Relaxed surfaces of Ta5Ru4O18 (P42/mnm)

Miller indices refer to the conventional cell with roughly a = 4.8 Å, c = 26.5 Å. A slab's termination, or an adsorbate's site, needn't be the most stable one. Unless it was free, the lattice is the bulk crystal's, which may come from another functional.

A (001) slab (36 O, 8 Ru and 10 Ta atoms, net moment 10 μB), relaxed in r2SCAN with the first 36 atoms held:
54
Lattice="4.7895 0 0 0 4.7895 0 0 0 40.0012" pbc="T T F"
O 1.41 1.41 11.863
O 3.379 3.379 11.863
Ta 0 0 12.094
O 3.777 1.013 13.351
O 1.013 3.777 13.351
Ru 2.395 2.395 13.457
Ru 0 0 14.797
O 1.394 1.394 14.907
O 3.396 3.396 14.907
Ta 2.395 2.395 16.239
O 3.822 0.968 16.362
O 0.968 3.822 16.362
O 1.427 1.427 17.765
O 3.362 3.362 17.765
Ta 0 0 17.889
O 3.789 1.001 19.221
O 1.001 3.789 19.221
Ru 2.395 2.395 19.33
Ru 0 0 20.671
O 1.382 1.382 20.777
O 3.407 3.407 20.777
Ta 2.395 2.395 22.034
O 3.805 0.984 22.265
O 0.984 3.805 22.265
Ta 0 0 23.674
O 1.443 1.443 23.674
O 3.346 3.346 23.674
O 3.805 0.984 25.084
O 0.984 3.805 25.084
Ta 2.395 2.395 25.315
O 1.382 1.382 26.572
O 3.407 3.407 26.572
Ru 0 0 26.678
Ru 2.395 2.395 28.018
O 3.789 1.001 28.128
O 1.001 3.789 28.128
O 3.76 1.029 7.57
Ru 2.395 2.395 7.568
O 1.029 3.76 7.57
Ta 0 0 8.744
O 1.366 1.366 9.102
O 3.423 3.423 9.102
Ta 2.395 2.395 10.443
O 3.832 0.958 10.464
O 0.958 3.832 10.464
Ta 0 0 29.446
O 1.43 1.43 29.594
O 3.36 3.36 29.594
O 3.783 1.007 30.926
O 1.007 3.783 30.926
Ta 2.395 2.395 31.205
Ru 0 0 32.443
O 1.356 1.356 32.445
O 3.433 3.433 32.445
